Relaxed surfaces of IrVO5 (C2/c)

Miller indices refer to the conventional cell with roughly a = 7.7 Å, b = 8.0 Å, c = 7.3 Å, beta = 118.8°. A slab's termination, or an adsorbate's site, needn't be the most stable one. Unless it was free, the lattice is the bulk crystal's, which may come from another functional.

A (11-2) slab (8 Ir, 40 O and 8 V atoms, net moment 3.2 μB), relaxed in r2SCAN:
56
Lattice="5.397 0 0 2.9138 10.417 0 0 0 28.4314" pbc="T T F"
O 2.755 2.026 7.373
O 5.081 0.296 7.632
V 2.578 2.259 8.923
O 4.386 9.413 8.931
O 5.271 6.675 9.048
Ir 5.274 0.168 9.341
O 2.842 4.04 9.348
O 0.989 1.759 9.438
O 7.067 8.938 9.358
Ir 4.217 5.247 9.631
O 3.768 1.299 9.747
V 5.484 8.385 9.652
O 2.965 6.45 10.396
O 5.343 4.332 10.664
O 3.201 10.229 11.128
O 5.201 8.434 11.311
O 1.66 3.173 12.228
V 2.709 6.463 12.164
O 2.539 0.522 12.441
O 6.554 5.875 12.528
O 4.374 2.672 12.586
Ir 5.489 4.246 12.592
Ir 4.126 9.521 12.582
O 3.91 5.417 12.729
O 2.803 8.069 12.716
V 2.773 2.137 12.98
O 0.126 0.165 13.82
O 5.124 8.717 13.957
O 5.689 4.185 14.474
O 2.376 2.32 14.611
V 5.126 0.348 15.451
O 2.613 4.833 15.715
O 6.904 7.484 15.703
Ir 1.29 3.381 15.849
Ir 5.324 8.656 15.84
O 6.439 10.23 15.845
O 4.259 7.027 15.904
O 5.36 1.962 15.991
O 3.756 9.729 16.204
V 2.707 6.439 16.268
O 5.612 4.468 17.12
O 2.215 2.673 17.303
O 5.47 8.57 17.767
O 2.451 6.452 18.035
O 4.131 1.186 18.685
V 5.329 4.517 18.779
Ir 6.596 7.655 18.801
O 1.513 0.726 18.993
Ir 2.625 2.317 19.091
O 3.746 3.964 19.073
O 2.574 8.862 19.084
O 5.542 6.227 19.384
V 5.321 0.226 19.509
O 1.03 3.489 19.501
O 2.819 2.189 20.8
O 5.144 0.459 21.059

A (20-1) slab (6 Ir, 30 O and 6 V atoms, net moment 0.1 μB), relaxed in r2SCAN with the first 17 atoms held:
42
Lattice="7.3648 0 0 -3.4145 6.5254 0 0 0 25.9412" pbc="T T F"
O -1.21 2.956 11.032
O 3.107 2.748 11.094
Ir -0.494 4.757 11.357
O 6.685 0.241 11.62
O 3.638 0.033 11.682
V 3.13 1.533 12.311
O -1.987 5.247 12.311
O 1.565 1.287 12.94
O 0.337 4.084 13.002
Ir -3.113 6.343 13.265
O 4.217 2.076 13.528
O 2.988 4.873 13.59
O 6.54 0.914 14.218
V 1.424 4.628 14.218
O 0.916 6.128 14.847
O -2.132 5.919 14.909
Ir 5.047 1.403 15.172
O 5.43 3.561 7.278
O -2.53 6.319 7.475
O 1.083 3.553 8.012
Ir 4.845 2.085 8.071
O 3.106 1.906 8.37
V -2.412 5.051 8.415
O 5.796 0.827 8.951
O 3.398 4.596 9.012
Ir 2.056 3.25 9.445
O -1.238 5.366 9.641
O 0.883 1.754 9.969
V -0.685 1.453 10.447
O 1.155 4.54 10.538
O 1.034 3.321 15.49
O 5.645 3.175 15.743
O 3.257 4.261 15.88
V 4.884 4.69 16.046
O 3.366 1.539 16.206
O 5.875 0.669 16.785
Ir 2.246 2.875 16.808
O 1.083 1.568 17.548
O -2.497 5.361 17.628
V -0.121 0.391 17.854
O 2.422 3.741 18.271
O 6.761 0.49 19.349
